Relaxed crystal structures

UN (Fm-3m), no spin, relaxed in r2SCAN:
{"group": "Fm-3m", "cell": {"a": 4.844}, "sites": [["U", "4a", 0, 0, 0], ["N", "4b", 0.5, 0.5, 0.5]]}

Hf2Ta6N7 (Fm-3m), relaxed in r2SCAN:
{"group": "Fm-3m", "cell": {"a": 8.838}, "sites": [["Hf", "8c", 0.25, 0.25, 0.25], ["Ta", "24e", 0.2292, 0, 0], ["N", "24d", 0, 0.25, 0.25], ["N", "4b", 0.5, 0.5, 0.5]]}

U2ON (R-3m), relaxed in r2SCAN:
{"group": "R-3m", "cell": {"a": 3.342, "c": 18.133}, "sites": [["U", "6c", 0, 0, 0.2484], ["O", "3a", 0, 0, 0], ["N", "3b", 0, 0, 0.5]]}

U2ON (Fm-3m), no spin, relaxed in r2SCAN:
{"group": "Fm-3m", "cell": {"a": 5.971}, "sites": [["U", "8c", 0.25, 0.25, 0.25], ["N", "4a", 0, 0, 0], ["O", "4b", 0.5, 0.5, 0.5]]}

U2Ta6N7 (Fm-3m), relaxed in r2SCAN:
{"group": "Fm-3m", "cell": {"a": 8.988}, "sites": [["U", "8c", 0.25, 0.25, 0.25], ["Ta", "24e", 0.2408, 0, 0], ["N", "24d", 0, 0.25, 0.25], ["N", "4b", 0.5, 0.5, 0.5]]}

U2Hf6N7 (Fm-3m), relaxed in r2SCAN:
{"group": "Fm-3m", "cell": {"a": 9.224}, "sites": [["U", "8c", 0.25, 0.25, 0.25], ["Hf", "24e", 0.2529, 0, 0], ["N", "24d", 0, 0.25, 0.25], ["N", "4b", 0.5, 0.5, 0.5]]}

TaN (Fm-3m), relaxed in HSE06:
{"group": "Fm-3m", "cell": {"a": 4.381}, "sites": [["Ta", "4a", 0, 0, 0], ["N", "4b", 0.5, 0.5, 0.5]]}
